Relaxed surfaces of Sc8C3N (R-3m)

Miller indices refer to the conventional cell with roughly a = 6.6 Å, c = 16.4 Å. A slab's termination, or an adsorbate's site, needn't be the most stable one. Unless it was free, the lattice is the bulk crystal's, which may come from another functional.

A (0001) slab (6 C, 2 N and 16 Sc atoms), relaxed in r2SCAN:
24
Lattice="6.6066 0 0 -3.3033 5.7215 0 0 0 22.8527" pbc="T T F"
Sc 0 0 7.492
Sc -1.624 2.877 7.546
Sc 1.624 2.877 7.546
Sc 0 5.69 7.546
C 1.651 0.953 8.643
C 4.956 0.953 8.643
C 3.303 3.815 8.643
N 0 3.814 8.707
Sc 0 1.913 9.959
Sc 3.303 1.907 9.958
Sc -1.647 4.765 9.959
Sc 1.647 4.765 9.959
Sc 1.657 0.956 12.894
Sc 4.95 0.956 12.894
Sc 0 3.814 12.895
Sc 3.303 3.809 12.894
N 3.303 1.907 14.146
C 0 1.906 14.21
C -1.652 4.768 14.21
C 1.652 4.768 14.21
Sc 3.303 0.032 15.307
Sc 1.679 2.845 15.307
Sc 4.927 2.845 15.307
Sc 0 0 15.36

A (01-15) slab (12 C, 4 N and 32 Sc atoms), relaxed in r2SCAN with the first 20 atoms held:
48
Lattice="6.6066 0 0 3.3033 10.9853 0 0 0 26.0459" pbc="T T F"
C 1.652 2.631 10.902
C 4.955 2.631 10.902
Sc 3.303 4.073 11.49
Sc 6.607 4.079 11.513
Sc 4.95 9.699 11.729
Sc 8.264 9.699 11.729
C 3.303 0.148 12.322
N 6.607 0.148 12.322
Sc 1.646 1.582 12.915
Sc 4.96 1.582 12.915
Sc 3.303 7.202 13.131
Sc 6.607 7.208 13.154
C 4.955 8.65 13.742
C 8.258 8.65 13.742
Sc 3.303 10.092 14.33
Sc 6.607 10.098 14.353
Sc 1.646 4.732 14.57
Sc 4.96 4.732 14.57
C 3.303 6.166 15.163
N 6.607 6.166 15.163
Sc 3.303 6.248 7.609
Sc 6.607 6.273 7.559
C 4.946 7.635 8.183
C 8.267 7.635 8.183
Sc 6.607 9.03 8.714
Sc 3.303 9.056 8.685
Sc 1.671 3.739 8.93
Sc 4.935 3.739 8.93
N 3.303 5.139 9.498
C 6.607 5.114 9.454
Sc 4.95 6.577 10.154
Sc 8.263 6.577 10.154
Sc 3.303 1.166 10.324
Sc 6.607 1.165 10.365
Sc 4.96 7.617 15.716
Sc 8.253 7.617 15.716
Sc 3.303 2.221 15.904
Sc 6.607 2.206 15.913
C 1.646 3.672 16.608
C 4.961 3.672 16.608
Sc 6.607 5.077 17.13
Sc 3.303 5.073 17.178
Sc 4.966 10.753 17.332
Sc 8.248 10.753 17.332
N 3.303 1.129 17.856
C 6.607 1.122 17.916
Sc 1.674 2.509 18.474
Sc 4.933 2.509 18.474

A (10-17) slab (15 C, 5 N and 40 Sc atoms), relaxed in r2SCAN with the first 28 atoms held:
60
Lattice="6.6066 0 0 -3.3033 14.4212 0 0 0 27.6493" pbc="T T F"
Sc 0 6.153 11.544
Sc 3.303 6.167 11.525
Sc -1.646 13.271 11.778
Sc 1.646 13.271 11.778
C -1.652 11.039 12.191
C 1.652 11.039 12.191
Sc -1.657 8.807 12.604
Sc 1.657 8.807 12.604
Sc 0 1.504 12.837
Sc 3.303 1.49 12.856
N 0 13.687 13.273
C 3.303 13.687 13.273
Sc 3.303 11.449 13.708
Sc 0 11.463 13.689
Sc 1.646 4.146 13.941
Sc 4.96 4.146 13.941
C 1.652 1.914 14.354
C 4.955 1.914 14.354
Sc -1.646 14.103 14.767
Sc 1.646 14.103 14.767
Sc 0 6.786 15.02
Sc 3.303 6.8 15.001
N 0 4.562 15.436
C 3.303 4.562 15.436
Sc 0 2.339 15.853
Sc 3.303 2.324 15.872
Sc -1.657 9.443 16.105
Sc 1.657 9.443 16.105
Sc 3.303 4.882 8.698
Sc 0 4.799 8.755
Sc 1.634 1.354 9.341
Sc 4.973 1.354 9.341
C 3.303 2.741 9.448
N 0 2.726 9.492
Sc -1.673 7.873 9.638
Sc 1.673 7.873 9.638
C 1.652 5.641 9.936
C 4.955 5.641 9.936
Sc 0 10.63 10.699
Sc 3.303 10.586 10.725
Sc 1.662 3.604 10.899
Sc 4.944 3.604 10.899
C 0 8.396 10.991
N 3.303 8.379 11.037
C 1.652 7.2 16.634
C 4.955 7.2 16.634
Sc 0 12.006 16.791
Sc 3.303 12.016 16.763
Sc 1.639 4.981 16.882
Sc 4.968 4.981 16.882
N 3.303 9.98 17.63
C 0 9.941 17.712
Sc 0 7.713 18.046
Sc 3.303 7.774 18.01
C -1.662 12.816 18.209
C 1.662 12.816 18.209
Sc 0 14.216 18.395
Sc 3.303 14.226 18.4
Sc -1.685 10.682 18.908
Sc 1.685 10.682 18.908

A (01-12) slab (9 C, 3 N and 24 Sc atoms), relaxed in r2SCAN with the first 12 atoms held:
36
Lattice="6.6066 0 0 0 6.6555 0 0 0 26.7811" pbc="T T F"
Sc 1.657 4.975 12.139
Sc 4.95 4.975 12.139
C 0 3.425 12.215
N 3.303 3.425 12.215
Sc 1.657 1.875 12.291
Sc 4.95 1.875 12.291
Sc 3.303 3.341 14.475
Sc 0 3.356 14.494
Sc 0 0.231 14.642
Sc 3.303 0.215 14.624
C 1.652 1.786 14.559
C 4.955 1.786 14.559
Sc 1.64 1.571 7.53
Sc 4.967 1.571 7.53
N 0 0.13 7.644
C 3.303 0.13 7.585
Sc 1.645 5.217 7.657
Sc 4.961 5.217 7.657
Sc 3.303 6.653 9.842
Sc 0 3.497 9.926
Sc 3.303 3.509 9.942
C 1.654 5.082 9.86
C 4.952 5.082 9.86
Sc 0 6.636 9.852
Sc 1.647 1.696 16.836
Sc 4.96 1.696 16.836
N 0 0.127 16.903
C 3.303 0.129 16.909
Sc 1.647 5.231 16.932
Sc 4.959 5.231 16.932
C 1.64 5.089 19.137
C 4.967 5.089 19.137
Sc 0 6.649 19.102
Sc 3.303 6.648 19.147
Sc 0 3.617 19.29
Sc 3.303 3.625 19.254
